Relaxed structures: Cmc21 ZrGeTe4(010) on Fm-3m SrF2(111)

2 cells of ZrGeTe4(010) on 6 of SrF2(111), with [100] along [10-1]; the film is strained by +2.2% and −4.4% in the plane and +1.7% along its normal. The learned potential PET-MAD placed the film on the substrate, for up to three pairs of terminations. DFT then relaxed up to 6 Å on each side of the interface, with the rest of the substrate held and the rest of the film rigid, and the same atoms of each slab alone.

The interface (72 F, 12 Ge, 36 Sr, 48 Te and 12 Zr atoms), relaxed in r2SCAN+rVV10:
180
Lattice="4.0827 0 0 0 21.2145 0 0 0 60.48" pbc="T T F"
F 0.004 0.002 7.913
F 2.046 3.538 7.913
F 0.004 7.074 7.913
F 2.046 10.609 7.913
F 0.004 14.145 7.913
F 2.046 17.681 7.913
Sr 2.043 1.178 8.728
Sr 0.002 4.714 8.728
Sr 2.043 8.249 8.728
Sr 0.002 11.785 8.728
Sr 2.043 15.321 8.728
Sr 0.002 18.857 8.728
F 0.004 2.357 9.567
F 2.045 5.893 9.567
F 0.004 9.428 9.567
F 2.045 12.964 9.567
F 0.004 16.5 9.567
F 2.045 20.036 9.567
F 2.043 1.18 11.205
F 0.001 4.716 11.205
F 2.043 8.252 11.205
F 0.001 11.787 11.205
F 2.043 15.323 11.205
F 0.001 18.859 11.205
Sr 4.081 2.357 12.044
Sr 2.039 5.893 12.044
Sr 4.081 9.429 12.044
Sr 2.039 12.965 12.044
Sr 4.081 16.5 12.044
Sr 2.039 20.036 12.044
F 0 0 12.881
F 2.041 3.536 12.881
F 0 7.071 12.881
F 2.041 10.607 12.881
F 0 14.143 12.881
F 2.041 17.679 12.881
F 0 2.357 14.548
F 2.041 5.893 14.548
F 0 9.429 14.548
F 2.041 12.964 14.548
F 0 16.5 14.548
F 2.041 20.036 14.548
Sr 0 0 15.381
Sr 2.041 3.536 15.381
Sr 0 7.071 15.381
Sr 2.041 10.607 15.381
Sr 0 14.143 15.381
Sr 2.041 17.679 15.381
F 2.041 1.179 16.214
F 0 4.714 16.214
F 2.041 8.25 16.214
F 0 11.786 16.214
F 2.041 15.322 16.214
F 0 18.857 16.214
F 0 0 17.881
F 2.041 3.536 17.881
F 0 7.071 17.881
F 2.041 10.607 17.881
F 0 14.143 17.881
F 2.041 17.679 17.881
Sr 2.041 1.179 18.715
Sr 0 4.714 18.715
Sr 2.041 8.25 18.715
Sr 0 11.786 18.715
Sr 2.041 15.322 18.715
Sr 0 18.857 18.715
F 0 2.357 19.548
F 2.041 5.893 19.548
F 0 9.429 19.548
F 2.041 12.964 19.548
F 0 16.5 19.548
F 2.041 20.036 19.548
F 2.041 1.179 21.215
F 0 4.714 21.215
F 2.041 8.25 21.215
F 0 11.786 21.215
F 2.041 15.322 21.215
F 0 18.857 21.215
Sr 0 9.428 22.042
Sr 2.042 12.962 22.029
Sr 0 16.51 22.045
Sr 4.082 2.356 22.05
Sr 2.041 5.895 22.051
Sr 2.041 20.036 22.059
F 0.001 14.148 22.846
F 4.082 0.008 22.905
F 2.04 3.534 22.892
F 4.082 7.071 22.89
F 2.042 10.605 22.876
F 2.041 17.683 22.897
F 4.079 2.386 24.538
F 2.04 5.895 24.528
F 0 9.426 24.505
F 2.043 12.968 24.492
F 4.082 16.511 24.517
F 2.039 20.034 24.533
Sr 2.042 10.607 25.349
Sr 0.002 14.148 25.294
Sr 4.079 -0.002 25.392
Sr 2.037 3.54 25.362
Sr 4.082 7.103 25.373
Sr 2.04 17.684 25.389
F 0.002 11.769 26.098
F 2.041 15.323 26.149
F 2.036 1.173 26.152
F 4.081 4.783 26.198
F 2.041 8.268 26.167
F 4.081 18.858 26.185
Te 4.04 2.985 28.536
Te 4.024 13.793 28.711
Te 4.03 0.627 29.903
Te 4.029 11.319 29.866
Te 1.99 5.733 30.13
Te 1.985 16.378 30.202
Zr 1.993 2.711 30.689
Zr 1.985 13.363 30.768
Ge 4.03 6.093 31.884
Te 1.987 8.864 31.963
Ge 4.026 16.715 31.954
Te 1.987 19.468 31.985
Ge 1.989 0.783 32.736
Te 4.034 3.567 32.679
Ge 1.988 11.383 32.744
Te 4.027 14.196 32.772
Zr 4.028 8.051 33.97
Zr 4.028 18.669 33.993
Te 4.029 0.424 34.468
Te 4.029 11.031 34.468
Te 1.985 6.02 34.788
Te 1.985 16.627 34.788
Te 1.989 8.397 36.158
Te 1.989 19.004 36.158
Te 1.986 3.092 36.794
Te 1.986 13.7 36.794
Te 1.986 0.713 38.164
Te 1.986 11.32 38.164
Te 4.027 5.733 38.488
Te 4.027 16.34 38.488
Zr 4.027 2.767 38.973
Zr 4.027 13.375 38.973
Ge 1.984 6.076 40.229
Te 4.028 8.854 40.211
Ge 1.984 16.683 40.229
Te 4.028 19.462 40.211
Ge 4.029 0.77 40.986
Te 1.986 3.552 41.006
Ge 4.029 11.377 40.986
Te 1.986 14.159 41.006
Zr 1.989 8.068 42.243
Zr 1.989 18.675 42.243
Te 1.988 0.424 42.73
Te 1.988 11.031 42.73
Te 4.026 6.02 43.051
Te 4.026 16.627 43.051
Te 4.03 8.397 44.421
Te 4.03 19.004 44.421
Te 4.027 3.092 45.056
Te 4.027 13.7 45.056
Te 4.027 0.713 46.426
Te 4.027 11.32 46.426
Te 1.986 5.733 46.75
Te 1.986 16.34 46.75
Zr 1.986 2.767 47.235
Zr 1.986 13.375 47.235
Ge 4.025 6.108 48.467
Te 1.99 8.882 48.479
Ge 4.025 16.715 48.467
Te 1.99 19.489 48.479
Te 4.025 3.584 49.243
Te 4.025 14.191 49.243
Ge 1.986 0.803 49.264
Ge 1.986 11.41 49.264
Zr 4.032 8.049 50.496
Zr 4.032 18.656 50.496
Te 4.027 0.454 51.005
Te 4.027 11.061 51.005
Te 1.988 5.989 51.328
Te 1.988 16.597 51.328
Te 1.994 8.408 52.61
Te 1.994 19.015 52.61

The strained slab of Cmc21 ZrGeTe4(010) alone (12 Ge, 48 Te and 12 Zr atoms), relaxed in r2SCAN+rVV10:
72
Lattice="4.0827 0 0 0 21.2145 0 0 0 38.4" pbc="T T F"
Te 4.028 3.076 7.168
Te 4.028 13.684 7.168
Te 4.028 0.682 8.477
Te 4.028 11.29 8.477
Te 1.985 5.747 8.773
Te 1.986 16.355 8.773
Zr 1.986 2.738 9.307
Zr 1.986 13.346 9.307
Ge 4.027 6.093 10.52
Ge 4.027 16.701 10.52
Te 1.984 8.862 10.566
Te 1.984 19.469 10.566
Ge 1.986 0.783 11.326
Te 4.028 3.57 11.312
Ge 1.986 11.391 11.326
Te 4.028 14.178 11.312
Zr 4.025 8.052 12.572
Zr 4.025 18.66 12.572
Te 4.026 0.419 13.053
Te 4.026 11.026 13.053
Te 1.982 6.015 13.373
Te 1.982 16.622 13.373
Te 1.986 8.392 14.743
Te 1.986 18.999 14.743
Te 1.983 3.087 15.379
Te 1.983 13.695 15.379
Te 1.983 0.708 16.749
Te 1.983 11.315 16.749
Te 4.024 5.728 17.073
Te 4.024 16.335 17.073
Zr 4.024 2.763 17.558
Zr 4.024 13.37 17.558
Ge 1.981 6.071 18.815
Te 4.025 8.849 18.796
Ge 1.981 16.678 18.815
Te 4.025 19.457 18.796
Ge 4.026 0.765 19.572
Te 1.983 3.547 19.591
Ge 4.026 11.372 19.572
Te 1.983 14.154 19.591
Zr 1.986 8.063 20.829
Zr 1.986 18.67 20.829
Te 1.985 0.419 21.316
Te 1.985 11.026 21.316
Te 4.023 6.015 21.636
Te 4.023 16.622 21.636
Te 4.027 8.392 23.006
Te 4.027 18.999 23.006
Te 4.024 3.087 23.641
Te 4.024 13.695 23.641
Te 4.024 0.708 25.012
Te 4.024 11.315 25.012
Te 1.983 5.728 25.335
Te 1.983 16.335 25.335
Zr 1.983 2.763 25.82
Zr 1.983 13.37 25.82
Ge 4.022 6.103 27.052
Te 1.988 8.877 27.064
Ge 4.022 16.71 27.052
Te 1.988 19.484 27.064
Ge 1.983 0.798 27.849
Te 4.022 3.579 27.829
Ge 1.983 11.405 27.849
Te 4.022 14.186 27.829
Zr 4.029 8.044 29.081
Zr 4.029 18.651 29.081
Te 4.024 0.449 29.59
Te 4.024 11.056 29.59
Te 1.985 5.985 29.913
Te 1.985 16.592 29.913
Te 1.991 8.403 31.196
Te 1.991 19.01 31.196
